Relaxed structures from a DFT study of an O vacancy near the interface of monoclinic HfO2(001) on amorphous SiO2

They can include metastable forms and reference structures, such as a clean host or a free molecule. Learned potentials proposed many of the starting structures, and made any amorphous part.

A periodic cell (Hf50O177Si39, charge -2), relaxed in HSE06:
266
Lattice="11.4649 0 0 0.1224 11.5557 0 0 0 26.6217" pbc="T T T"
O 3.451 11.235 0.048
O 10.755 1.658 0.092
O 2.452 2.141 0.099
O 0.444 4.057 0.103
O 1.12 6.688 0.131
O 7.947 8.817 0.09
O 2.878 8.542 0.162
O 6.304 4.286 0.308
O 9.679 5.338 0.513
O 0.605 9.291 0.513
O 7.484 0.299 0.619
O 5.425 7.092 0.737
Hf 5.705 11.464 0.72
Hf 10.014 8.992 0.96
Hf 3.558 6.66 1.088
Hf 0.882 2.29 1.3
Hf 7.907 4.51 1.291
Hf 9.198 0.783 1.375
Hf 4.922 3.386 1.448
Hf 0.188 5.588 1.587
Hf 2.428 10.081 1.551
Hf 6.803 7.996 1.664
O 1.246 0.322 1.802
O 8.432 2.669 1.783
O 5.899 9.785 1.907
O 10.639 7.349 1.994
O 5.553 1.486 2.4
O 7.748 6.213 2.414
O 10.173 10.677 2.367
O 0.886 3.816 2.643
O 3.321 8.424 2.622
O 8.634 8.682 2.713
O 10.842 1.742 2.768
O 6.46 3.967 2.849
O 1.763 6.358 2.757
O 3.896 11.018 2.752
O 3.513 2.822 3.037
O 10.281 5.109 3.198
O 8.202 0.536 3.255
O 1.266 9.75 3.28
Hf 2.8 4.661 3.424
O 5.907 7.641 3.515
Hf 0.245 0.009 3.643
Hf 7.202 2.238 3.704
Hf 9.469 6.956 3.693
Hf 4.851 9.386 3.744
Hf 3.999 1.091 3.989
Hf 6.12 5.686 4.094
Hf 8.688 10.292 4.081
Hf 10.891 3.379 4.179
Hf 1.802 7.947 4.155
O 1.964 0.825 4.411
O 8.884 3.017 4.537
O 6.678 10.064 4.474
O 11.221 7.579 4.554
O 4.28 5.195 4.738
O 5.872 1.312 5.04
O 10.544 10.566 5.04
O 8.156 5.939 5.078
O 1.278 3.652 5.183
O 3.664 8.278 5.195
O 4.38 10.755 5.347
O 11.175 1.47 5.353
O 6.605 3.758 5.4
O 8.945 8.392 5.371
O 2.031 6.198 5.473
O 3.615 2.125 5.852
O 10.474 4.471 5.94
O 1.358 9.032 5.923
O 8.291 11.34 5.916
O 5.912 6.636 6.031
Hf 1.615 1.802 6.26
Hf 8.466 4.098 6.303
Hf 10.852 8.636 6.318
Hf 6.293 10.996 6.28
Hf 3.898 6.357 6.415
Hf 9.911 0.45 6.693
Hf 5.312 2.798 6.716
Hf 7.66 7.349 6.73
Hf 3.107 9.687 6.741
Hf 0.783 5.084 6.755
O 8.983 2.272 7.146
O 6.714 9.149 7.109
O 2.161 11.491 7.063
O 11.312 6.886 7.242
O 4.425 4.579 7.276
O 10.875 10.31 7.64
O 6.206 1.092 7.662
O 1.666 3.386 7.755
O 8.553 5.695 7.752
O 3.981 7.998 7.809
O 4.792 10.549 7.936
O 0.104 1.324 7.96
O 7.029 3.652 8.004
O 9.348 8.22 8.035
O 2.445 5.931 8.075
O 8.813 0.1 8.513
O 4.245 2.427 8.542
O 1.992 9.327 8.512
O 11.136 4.723 8.61
O 6.632 7.042 8.67
Hf 7.915 1.897 8.882
Hf 5.667 8.823 8.924
Hf 1.087 11.143 8.857
Hf 3.319 4.221 8.997
Hf 10.226 6.533 9.035
Hf 4.701 0.615 9.278
Hf 9.374 9.855 9.331
Hf 0.159 2.922 9.365
Hf 7.09 5.224 9.411
Hf 2.484 7.583 9.447
O 2.708 0.252 9.697
O 7.393 9.539 9.743
O 9.639 2.448 9.886
O 5.101 4.889 9.918
O 0.517 7.13 9.924
O 11.243 10.15 10.197
O 6.58 0.858 10.255
O 2.006 3.186 10.345
O 8.942 5.389 10.38
O 4.416 7.749 10.413
O 7.333 3.306 10.531
O 5.138 10.239 10.518
O 0.465 1.007 10.554
O 2.825 5.611 10.658
O 9.685 7.915 10.752
O 4.315 1.642 11.08
O 2.098 8.86 11.115
O 8.962 10.975 11.134
O 11.243 3.913 11.255
Hf 2.319 1.22 11.526
O 6.713 6.161 11.546
Hf 9.209 3.657 11.564
Hf 4.711 5.947 11.63
Hf 7.06 10.472 11.593
Hf 0.104 8.266 11.703
Hf 6.128 2.221 11.782
Hf 10.747 11.548 11.814
Hf 3.84 9.486 11.894
Hf 1.552 4.601 12.032
Hf 8.408 7.059 12.385
O 7.543 8.794 12.41
O 3.025 11.162 12.381
O 5.01 3.867 12.515
O 1.449 6.894 12.579
O 11.017 9.859 12.712
O 9.634 1.658 12.803
O 7.193 0.691 12.877
O 2.535 2.9 12.868
O 7.613 3.091 13.039
O 3.985 7.752 13.026
O 9.342 4.968 13.078
O 5.454 10.511 13.092
O 0.673 0.659 13.162
O 10.479 7.094 13.209
O 3.284 5.417 13.28
Si 3.994 3.109 13.548
O 4.769 1.604 13.62
Si 8.242 1.721 13.631
Si 2.704 6.902 13.589
O 0.469 4.796 13.665
Si 10.578 5.592 13.934
Si 5.019 0.055 14.231
O 1.586 9.815 14.279
O 8.058 6.934 14.383
Si 0.801 11.271 14.458
O 3.896 3.533 15.062
O 2.287 7.4 15.079
O 10.768 11.005 15.075
O 3.918 11.056 15.092
O 8.185 1.692 15.26
O 6.127 0.246 15.385
O 10.379 5.353 15.536
Si 1.601 8.792 15.544
O 8.948 9.096 15.61
O 1.489 0.395 15.716
Si 8.214 7.644 15.795
O 11.524 8.635 15.977
Si 10.345 9.761 16.028
Si 6.885 1.382 16.221
Si 2.879 11.123 16.303
O 5.989 2.729 16.453
Si 4.6 3.579 16.494
O 6.763 7.83 16.465
O 2.442 9.594 16.686
O 4.776 5.149 16.811
O 9.018 6.86 16.999
Si 10.237 5.81 17.072
O 3.514 2.963 17.506
O 10.246 10.316 17.525
O 3.379 0.319 17.578
O 0.139 6.521 17.563
O 7.221 0.761 17.676
O 4.556 7.699 17.68
Si 6.068 8.3 17.824
O 6.315 9.886 17.901
Si 4.181 6.139 17.951
O 2.601 5.973 18.127
O 10.003 4.646 18.222
Si 3.066 1.694 18.378
O 1.493 1.727 18.711
Si 7.04 11.084 18.71
Si 1.179 6.345 18.774
Si 10.067 10.58 19.089
O 6.609 7.684 19.236
O 4.93 5.659 19.294
O 8.469 10.69 19.376
O 10.739 0.373 19.457
O 1.303 7.702 19.614
O 3.982 1.747 19.688
Si 10.684 4.364 19.701
O 0.625 5.169 19.733
Si 0.385 1.463 19.867
O 10.738 9.378 19.943
O 5.969 11.428 19.858
O 11.01 2.823 20.019
Si 6.096 6.417 20.104
O 7.336 5.43 20.334
O 1.811 10.109 20.409
Si 0.723 8.901 20.503
Si 4.828 0.805 20.684
O 9.748 4.849 20.926
O 1.197 0.975 21.197
O 5.82 1.724 21.54
O 5.425 6.799 21.53
O 3.813 11.517 21.499
Si 8.287 5.011 21.575
Si 2.215 11.202 21.553
O 5.19 4.181 22.033
O 0.57 8.452 22.049
O 7.718 3.598 22.182
Si 6.221 2.995 22.441
Si 5.004 5.68 22.633
O 8.258 6.216 22.674
O 1.78 10.538 22.966
O 3.528 5.844 23.19
Si 0.772 9.318 23.412
O 6.013 5.79 23.883
O 10.797 9.839 23.889
O 6.058 2.442 23.953
Si 7.377 6.614 24.007
O 10.033 0.705 24.334
O 7.035 8.162 24.262
O 1.667 4.726 24.414
O 8.277 10.341 24.442
O 3.641 1.235 24.519
O 11.415 2.845 24.456
Si 3.195 5.131 24.63
O 1.365 8.422 24.608
O 10.655 5.36 24.733
O 4.07 3.787 24.827
Si 9.786 10.74 24.765
Si 4.767 2.356 24.929
Si 11.219 1.418 25.147
Si 0.323 4.275 25.111
O 1.134 0.541 25.202
O 8.178 6.055 25.284
Si 7.258 9.408 25.304
Si 9.722 6.205 25.744
O 5.972 10.249 25.738
Si 2.653 0.847 25.764
O 3.509 6.077 25.831
O 10.176 7.716 25.945
Si 1.396 8.181 26.21
O 5.157 1.912 26.448
O 9.961 10.711 26.375

A periodic cell (Hf100O355Si78, charge +2), relaxed in HSE06:
533
Lattice="11.5873 11.5557 0 -11.3424 11.5557 0 0 0 26.6217" pbc="T T T"
O 2.942 8.598 0.026
O -0.865 1.78 0.133
O 0.533 4.04 0.147
O -3.427 8.761 0.112
O 7.955 8.788 0.083
O -7.97 11.24 0.097
O 3.463 11.316 0.081
O -0.815 13.382 0.116
O 0.713 15.626 0.056
O 3.02 20.168 0.101
O 3.49 5.067 0.212
O 1.352 6.721 0.154
O -5.02 15.644 0.228
O 1.324 18.284 0.215
O 6.339 15.689 0.309
O -8.5 13.772 0.419
O -1.732 5.314 0.54
O 0.669 9.307 0.519
O 2.948 13.845 0.522
O -1.612 16.872 0.506
O 7.623 11.789 0.635
O 0.756 20.87 0.552
Hf -5.734 11.281 0.71
Hf 5.734 11.411 0.676
O -3.838 11.7 0.69
O -5.967 6.988 0.769
O 5.316 7.009 0.826
Hf -1.41 9.006 0.996
Hf 3.701 18.327 0.952
Hf -1.319 20.575 0.986
Hf 3.395 6.951 1.094
Hf -3.653 4.47 1.245
Hf 0.942 13.803 1.22
Hf -6.491 14.657 1.153
Hf -3.47 16.041 1.236
Hf 0.858 2.203 1.269
Hf -2.177 12.324 1.415
Hf 9.295 12.335 1.411
Hf 4.887 14.748 1.386
Hf 0.181 5.547 1.609
Hf 6.805 7.967 1.637
Hf -9.022 10.064 1.561
Hf 2.429 10.161 1.552
Hf 0.3 17.144 1.595
Hf -4.587 7.93 1.688
O -10.09 11.856 1.784
O 1.347 11.874 1.784
O -2.981 14.23 1.809
O 8.5 14.235 1.805
O 3.777 16.449 1.766
O -5.547 9.66 1.922
O 5.866 9.719 1.882
O -0.672 7.354 2.036
O -0.682 18.916 2.01
O -5.851 13.039 2.283
O -1.296 10.682 2.406
O 10.18 10.687 2.41
O 5.635 13.006 2.366
O -3.582 17.734 2.415
O -3.642 6.145 2.467
O 1.061 15.338 2.549
O 0.966 3.758 2.607
O -8.135 8.362 2.58
O 3.272 8.399 2.582
O 2.026 6.127 2.673
O -2.767 8.637 2.716
O 8.613 8.674 2.7
O -7.518 10.984 2.747
O -0.483 13.302 2.739
O -5.019 15.592 2.749
O -0.598 1.735 2.751
O 3.886 10.97 2.787
O 6.478 15.57 2.82
O 1.847 17.831 2.824
O -7.735 14.595 2.964
O -1.052 5.115 3.23
O 3.705 14.41 3.227
O -1.008 16.671 3.209
O 1.275 9.75 3.278
O -3.16 12.126 3.296
O 8.309 12.114 3.282
O 1.434 21.307 3.304
O -5.52 7.561 3.505
O 5.908 7.588 3.477
Hf -1.926 6.963 3.726
Hf -11.088 11.546 3.668
Hf 0.36 11.573 3.676
Hf 7.284 13.831 3.688
Hf -4.158 13.876 3.66
Hf 2.782 16.174 3.703
Hf -1.823 18.539 3.7
Hf -6.589 9.345 3.756
Hf 4.893 9.373 3.759
Hf 2.576 4.524 3.885
Hf -7.339 12.682 3.934
Hf 4.117 12.621 4.044
Hf -2.771 10.305 4.103
Hf 8.699 10.297 4.101
Hf -5.004 17.241 4.144
Hf -0.621 3.324 4.191
Hf -5.115 5.673 4.193
Hf 1.788 7.962 4.168
Hf -0.454 14.919 4.155
Hf 1.926 19.481 4.15
O 4.325 5.391 4.399
O -9.36 12.433 4.351
O 2.085 12.351 4.413
O -2.594 3.036 4.513
O -4.774 10.022 4.457
O 6.684 10.045 4.457
O -2.465 14.612 4.489
O 4.477 16.943 4.486
O -0.179 7.516 4.584
O -0.091 19.121 4.561
O -0.894 10.558 5.049
O 10.575 10.564 5.048
O -5.488 12.902 4.965
O 6.01 12.877 5.037
O -3.207 5.935 5.117
O 3.663 8.26 5.146
O 1.454 15.202 5.101
O -3.114 17.5 5.083
O 1.278 3.642 5.169
O -7.781 8.261 5.166
O -7.068 10.763 5.316
O -0.166 13.031 5.334
O -4.719 15.351 5.343
O -0.261 1.463 5.351
O 2.073 6.071 5.405
O -2.462 8.38 5.364
O 4.412 10.728 5.353
O 6.752 15.336 5.391
O 2.221 17.642 5.412
O -2.364 19.951 5.359
O -7.745 13.773 5.741
O 1.39 8.98 5.901
O -3.166 11.305 5.912
O 8.307 11.302 5.92
O 3.74 13.606 5.903
O -0.826 15.95 5.942
O 1.513 20.527 5.926
O -0.965 4.389 5.968
O 5.965 6.593 6.016
O -5.477 6.577 6.06
Hf 1.63 1.744 6.298
Hf -5.167 10.966 6.284
Hf 6.312 10.974 6.31
Hf 1.737 13.304 6.294
Hf -2.839 15.626 6.331
Hf -0.467 20.179 6.347
Hf -2.976 4.061 6.373
Hf 3.955 6.38 6.372
Hf -0.597 8.632 6.359
Hf 4.077 17.916 6.387
Hf -8.328 9.664 6.742
Hf -1.424 11.987 6.715
Hf 10.045 11.974 6.73
Hf -6.009 14.334 6.686
Hf 5.458 14.315 6.731
Hf 0.757 5.081 6.846
Hf -3.748 7.356 6.801
Hf 3.137 9.675 6.759
Hf 0.915 16.631 6.792
Hf -3.631 18.914 6.777
O -9.279 11.472 7.023
O 2.156 11.452 7.04
O 4.384 4.558 7.123
O -4.74 9.13 7.087
O 6.729 9.132 7.097
O -2.36 13.805 7.116
O 9.113 13.795 7.14
O 4.506 16.092 7.144
O -0.014 18.417 7.229
O -0.132 6.877 7.257
O -0.573 10.283 7.639
O -5.135 12.626 7.61
O -0.441 21.835 7.641
O 1.659 3.356 7.723
O 6.345 12.608 7.661
O 1.787 14.913 7.708
O -2.765 17.222 7.733
O -2.881 5.661 7.776
O -7.447 7.964 7.763
O 4.015 7.959 7.751
O -6.662 10.527 7.914
O 4.799 10.52 7.935
O 0.239 12.845 7.943
O 0.126 1.286 7.955
O 2.46 5.918 8.031
O -2.1 8.204 8.026
O -4.32 15.191 7.962
O 7.16 15.18 8.001
O 2.586 17.477 8.031
O -1.981 19.753 8.023
O 2.019 9.304 8.493
O -2.513 11.646 8.5
O 8.956 11.632 8.514
O -7.092 13.977 8.47
O 4.413 13.992 8.537
O 2.157 20.875 8.497
O -0.303 4.716 8.635
O -0.172 16.269 8.603
O -4.779 7.047 8.679
O 6.671 7.037 8.654
Hf -5.791 8.812 8.942
Hf 5.681 8.809 8.948
Hf -10.365 11.115 8.884
Hf 1.099 11.118 8.882
Hf -3.429 13.436 8.887
Hf 8.048 13.429 8.918
Hf 3.333 4.215 8.972
Hf 3.453 15.769 8.976
Hf -1.238 6.53 9.093
Hf -1.109 18.07 9.067
Hf -6.647 12.161 9.271
Hf 4.828 12.161 9.296
Hf 0.17 2.891 9.397
Hf -2.085 9.845 9.364
Hf 9.379 9.825 9.372
Hf 0.28 14.454 9.372
Hf -4.232 16.768 9.418
Hf -4.359 5.215 9.453
Hf 2.492 7.559 9.465
Hf 2.613 19.119 9.457
O 7.395 9.528 9.744
O -4.072 9.554 9.715
O -8.633 11.826 9.666
O 2.834 11.819 9.665
O -1.816 2.434 9.881
O 0.532 7.105 9.928
O -1.708 13.991 9.855
O -6.237 16.451 9.85
O 5.224 16.454 9.857
O 0.649 18.673 9.909
O -0.205 10.148 10.196
O -4.763 12.414 10.223
O -0.083 21.706 10.196
O 2.036 3.194 10.314
O 6.712 12.413 10.256
O 2.143 14.745 10.299
O -2.37 16.897 10.329
O -2.492 5.386 10.404
O -7.035 7.747 10.387
O 4.434 7.747 10.377
O -6.333 10.237 10.498
O 5.145 10.24 10.514
O 0.592 12.558 10.546
O -4.01 14.851 10.509
O 7.474 14.855 10.538
O 0.479 1.005 10.557
O 2.842 5.614 10.624
O 2.961 17.165 10.619
O -1.768 7.931 10.716
O -1.652 19.464 10.733
O -7.026 13.191 11.049
O 2.114 8.843 11.096
O -2.498 10.969 11.124
O 8.964 10.967 11.126
O 4.441 13.183 11.067
O 2.228 20.394 11.1
O -0.099 15.425 11.236
O -0.203 3.866 11.263
O -4.75 6.125 11.504
Hf -9.014 12.78 11.546
Hf 2.442 12.777 11.534
O -4.609 17.699 11.524
Hf -2.241 3.629 11.607
Hf 4.723 5.931 11.62
Hf -4.408 10.474 11.592
Hf 7.057 10.482 11.614
Hf -2.135 15.193 11.57
Hf 4.829 17.483 11.624
Hf 0.113 8.263 11.713
Hf 0.222 19.809 11.711
Hf -0.713 11.553 11.833
Hf 10.748 11.551 11.83
Hf -5.217 13.768 11.78
Hf 6.251 13.771 11.802
Hf -7.614 9.468 11.897
Hf 3.854 9.483 11.898
Hf 1.562 4.607 12.041
Hf 1.671 16.149 12.013
O -8.455 11.14 12.335
O 3.003 11.145 12.338
Hf -3.068 7.04 12.399
O -3.946 8.773 12.356
O 7.522 8.803 12.424
O -6.333 15.423 12.458
O 5.131 15.431 12.477
O 1.566 18.409 12.537
Hf -2.965 18.625 12.494
O 1.461 6.883 12.563
O -0.463 9.848 12.696
O -0.362 21.398 12.69
O -1.72 13.219 12.791
O 9.751 13.22 12.801
O 2.663 14.456 12.844
O 2.552 2.909 12.877
O -4.15 12.246 12.857
O 7.326 12.241 12.876
O -7.488 7.701 12.991
O 4.011 7.719 12.983
O -3.734 14.643 13.024
O -2.022 16.546 13.049
O -2.115 4.954 13.095
O -6.017 10.527 13.06
O 5.431 10.536 13.086
O 7.733 14.638 13.05
O 3.291 5.408 13.246
O -0.996 7.086 13.174
O -10.673 12.18 13.165
O 0.795 12.214 13.162
O 3.393 16.934 13.247
O -0.878 18.653 13.214
Si 4.117 14.694 13.542
Si 2.719 6.898 13.576
O -6.583 13.172 13.614
O 4.902 13.186 13.596
Si -3.11 13.274 13.637
Si -7.324 14.701 13.554
O 0.571 16.329 13.618
Si 2.811 18.419 13.569
O 0.472 4.799 13.652
Si 8.364 13.27 13.656
Si -0.879 5.6 13.943
Si -0.769 17.137 13.917
Si -6.333 11.608 14.227
Si 5.132 11.636 14.238
O 1.668 21.309 14.245
O 1.588 9.831 14.26
O -3.463 6.931 14.351
Si -10.688 11.219 14.459
Si 0.791 11.278 14.474
O -3.332 18.523 14.463
O 2.306 7.417 15.048
O -7.568 11.012 15.036
O -0.718 10.994 15.048
O -7.304 15.232 15.033
O 2.362 18.894 15.044
O 10.736 10.966 15.056
O 3.884 11.126 15.078
O 4.037 15.115 15.052
O -3.182 13.242 15.255
O 8.309 13.238 15.276
O -5.228 11.784 15.376
O 6.249 11.808 15.373
O -1.052 5.421 15.54
Si 1.613 8.805 15.528
O -0.966 16.886 15.498
Si 1.676 20.286 15.519
O -2.506 9.052 15.575
O 8.888 9.108 15.691
O -9.865 11.872 15.71
O 1.577 11.952 15.74
Si -3.315 7.644 15.774
Si -3.136 19.19 15.912
O 0.072 8.643 15.954
Si -1.129 9.747 16.012
O 0.135 20.156 15.961
Si -1.026 21.304 16.053
Si -4.468 12.908 16.237
Si 6.999 12.933 16.238
Si -8.593 11.031 16.268
Si 2.863 11.141 16.314
O -4.768 7.914 16.404
O -5.384 14.228 16.504
O 6.107 14.282 16.452
Si -6.76 15.094 16.537
Si 4.721 15.138 16.502
O -9.025 9.503 16.637
O 6.812 7.712 16.706
O 2.459 9.599 16.666
O 4.891 16.702 16.836
O -2.585 6.795 16.971
Si -1.042 17.331 17.041
O -2.224 18.417 17.025
O 4.79 5.038 17.073
Si -1.297 5.836 17.082
O -7.965 14.388 17.336
O -1.255 10.306 17.505
O 10.291 10.325 17.543
O -7.971 11.759 17.548
O 3.621 14.51 17.488
O 0.353 17.999 17.514
O -0.023 6.652 17.646
O 4.489 7.659 17.633
O 3.468 11.877 17.601
O -6.916 7.674 17.735
O -4.105 12.277 17.673
O 7.311 12.295 17.686
Si -5.413 8.304 17.818
Si 5.96 8.294 17.931
O 6.226 9.88 17.873
O 2.471 6.003 17.954
Si 4.064 6.14 18.015
O -5.2 9.889 17.959
Si 4.319 17.665 18.011
O -1.305 16.136 18.137
O -1.473 4.63 18.191
Si -8.375 13.15 18.272
O 2.755 17.462 18.262
Si 3.161 13.264 18.383
O 1.4 1.567 18.616
Si 1.122 6.388 18.739
Si 6.985 11.048 18.698
Si -4.436 11.08 18.739
O 1.59 13.325 18.722
Si 1.303 17.87 18.806
Si 10.019 10.546 19.103
Si -1.411 10.584 19.072
O -4.778 7.653 19.175
O 8.412 10.602 19.339
O 5.125 17.182 19.321
O -3.003 10.675 19.396
O -0.615 11.935 19.432
O 4.566 5.837 19.523
O 6.253 7.844 19.485
O 10.754 11.908 19.537
Si -0.751 4.348 19.647
O 1.347 7.709 19.626
O -7.473 13.274 19.582
O 1.403 19.257 19.606
O 0.645 5.167 19.678
O 4.081 13.309 19.694
Si -0.723 15.908 19.656
Si 0.334 1.415 19.829
O 0.654 16.754 19.78
O -0.706 9.39 19.916
O 5.924 11.394 19.86
O -5.494 11.484 19.887
Si 0.471 13.041 19.862
O -0.435 2.811 19.952
O -0.636 20.909 19.963
Si -5.277 6.407 20.071
O -0.383 14.389 20.053
O -4.043 5.416 20.318
Si 5.747 6.56 20.342
O -9.674 10.107 20.437
O 1.829 10.129 20.444
Si 0.74 8.92 20.476
O -4.314 17.153 20.467
Si 0.826 20.45 20.497
Si -6.593 12.411 20.607
Si 4.93 12.358 20.673
O -1.804 16.419 20.744
O -1.633 4.825 20.916
O -10.177 12.543 21.174
O 1.281 12.556 21.202
O -5.69 13.495 21.367
Si -3.094 4.968 21.538
O -5.91 6.817 21.518
Si -9.28 11.23 21.55
O -7.683 11.574 21.502
O 3.791 11.568 21.55
O 5.959 13.27 21.505
Si -3.185 16.659 21.503
Si 2.193 11.251 21.567
O 5.123 6.819 21.844
O 0.568 8.476 22.033
O 5.403 15.746 22.025
O 7.917 15.109 22.143
O -3.782 15.272 22.14
O 0.694 20.01 22.058
Si 6.413 14.531 22.372
Si -5.244 14.624 22.39
O -6.403 15.778 22.385
Si 5.236 17.252 22.596
O -2.98 17.832 22.631
O -3.096 6.146 22.674
Si 4.95 5.719 23.03
O -9.733 10.602 22.999
O 1.717 10.621 23.008
O 3.744 17.384 23.141
Si 0.762 9.341 23.375
Si 0.893 20.883 23.399
O -5.215 13.789 23.801
O -5.375 5.817 23.885
O 6.241 13.985 23.901
O -0.545 21.368 23.939
Si -3.972 6.571 23.975
O -0.67 9.79 23.951
O -5.102 17.271 23.976
Si -3.813 18.195 23.975
O 3.776 5.983 24.125
O -4.235 8.134 24.243
O 7.115 8.174 24.229
O -1.174 12.241 24.349
O 10.255 12.251 24.349
O -0.107 14.55 24.432
O 1.924 16.128 24.357
O -0.159 2.943 24.465
O -3.15 10.408 24.538
O 8.299 10.402 24.497
O 1.379 8.425 24.563
O -7.724 12.777 24.567
O 3.696 12.985 24.59
Si 3.41 16.692 24.57
O 1.483 19.986 24.609
O 1.916 4.459 24.653
O -0.575 5.483 24.795
Si 9.827 10.749 24.797
Si -1.617 10.751 24.812
Si -6.399 13.686 24.849
O -0.483 17.098 24.758
Si 4.991 13.961 24.897
O 4.357 15.43 24.957
Si 0.421 4.279 25.146
O -6.965 15.161 25.078
Si 0.533 15.895 25.063
Si -0.316 1.547 25.217
Si 3.371 4.834 25.21
Si -0.223 13.171 25.214
O -3.174 6.013 25.279
Si -4.113 9.352 25.308
Si 7.294 9.403 25.282
O -3.031 17.669 25.283
O -10.17 12.501 25.606
O 5.969 10.185 25.726
O 1.286 12.654 25.678
O 3.589 17.729 25.735
Si -1.648 6.202 25.773
O -5.465 10.084 25.754
Si -1.511 17.809 25.768
Si -8.56 12.521 25.938
O -1.147 7.696 26.031
Si 2.921 12.659 25.974
O -1.072 19.319 26.013
Si 1.386 8.23 26.147
Si 1.508 19.77 26.202
O -5.963 13.188 26.337
O -1.427 10.729 26.43
O 9.994 10.743 26.418
O 5.378 13.36 26.375
